Relaxed point defects in Hf3N (R-3c)

Each is one defect in a periodic cell, named by the atoms that it adds and removes. Nearby atoms may have rearranged, and its site needn't be the most stable one. Unless it was free, the lattice is the bulk crystal's, which may come from another functional.

Co in place of one Hf atom (CoHf35N12, net moment 1.2 μB), relaxed in r2SCAN:
48
Lattice="2.7805 8.0267 -5.1782 8.3416 1.6053 5.1782 8.3416 -1.6053 -5.1782" pbc="T T T"
Hf 10.283 1.628 -6.473
Hf 7.369 3.28 -6.456
Hf 10.137 4.806 -6.492
Hf 7.467 6.422 -6.474
Co 13.227 6.414 -6.467
N 5.549 3.226 -5.158
N 11.141 3.285 -5.201
N 13.894 7.945 -5.224
N 8.324 8.024 -5.175
N 19.441 8.018 -5.174
Hf 12.087 7.909 -3.952
Hf 9.205 0 -3.925
Hf 6.52 1.66 -3.865
Hf 12.101 1.688 -3.907
Hf 9.307 3.149 -3.888
Hf 14.88 3.141 -3.877
Hf 3.74 3.161 -3.863
Hf 11.974 4.834 -3.859
Hf 9.27 6.47 -3.868
Hf 14.835 6.451 -3.897
Hf 6.493 7.995 -3.869
Hf 17.611 7.975 -3.899
Hf 6.413 4.816 -3.847
Hf 3.744 6.547 -3.815
N 8.369 1.538 -2.579
N 13.903 1.603 -2.583
N 11.101 6.436 -2.592
N 16.664 6.419 -2.594
N 5.553 6.502 -2.544
Hf 7.363 0.005 -1.279
Hf 1.821 0.056 -1.28
Hf 12.923 0.052 -1.329
Hf 4.602 1.545 -1.305
Hf 10.189 1.488 -1.32
Hf 15.713 1.559 -1.287
Hf 7.496 3.184 -1.295
Hf 13.033 3.214 -1.297
Hf 4.631 4.927 -1.274
Hf 10.162 4.858 -1.304
Hf 7.369 6.365 -1.264
Hf 12.939 6.373 -1.302
Hf 10.271 8.027 -1.294
N 8.353 4.811 -0.007
Hf 6.424 1.598 1.29
Hf 11.965 1.601 1.272
Hf 9.304 3.255 1.275
Hf 9.204 6.421 1.299
N 11.11 3.197 2.581

Co in place of one N atom (CoHf36N11), relaxed in r2SCAN:
48
Lattice="2.7805 8.0267 -5.1782 8.3416 1.6053 5.1782 8.3416 -1.6053 -5.1782" pbc="T T T"
N 8.352 4.806 -7.765
Hf 10.314 1.612 -6.483
Hf 10.168 4.762 -6.452
Hf 7.494 6.421 -6.451
Hf 13.046 6.406 -6.445
N 5.561 3.211 -5.178
N 11.143 3.233 -5.18
N 8.37 8.018 -5.174
Hf 6.547 1.679 -3.898
Hf 12.087 1.689 -3.884
Hf 3.766 3.132 -3.876
Hf 9.314 3.161 -3.896
Hf 14.841 3.18 -3.898
Hf 6.434 4.802 -3.892
Hf 11.986 4.816 -3.863
Hf 9.301 6.456 -3.894
Hf 14.844 6.501 -3.881
Hf 6.556 7.928 -3.872
Hf 12.065 7.964 -3.904
Hf 9.392 0.093 -3.806
Hf 3.735 6.278 -3.792
Hf 17.472 8.062 -3.809
N 8.333 1.597 -2.596
N 13.898 1.597 -2.59
N 5.565 6.43 -2.588
N 11.131 6.43 -2.582
Hf 1.992 -0.036 -1.369
Hf 15.729 1.749 -1.386
Hf 10.072 7.934 -1.373
Hf 7.399 0.063 -1.275
Hf 12.908 0.099 -1.306
Hf 4.619 1.525 -1.297
Hf 10.163 1.57 -1.284
Hf 7.478 3.211 -1.316
Hf 13.03 3.225 -1.286
Hf 4.623 4.847 -1.281
Hf 10.15 4.866 -1.282
Hf 15.698 4.895 -1.302
Hf 7.376 6.338 -1.294
Hf 12.917 6.348 -1.28
Co 0 0 0
N 11.094 0.009 -0.005
N 8.321 4.794 0.002
Hf 6.418 1.621 1.267
Hf 11.97 1.606 1.272
Hf 9.296 3.265 1.274
Hf 9.149 6.415 1.304
N 11.112 3.221 2.587
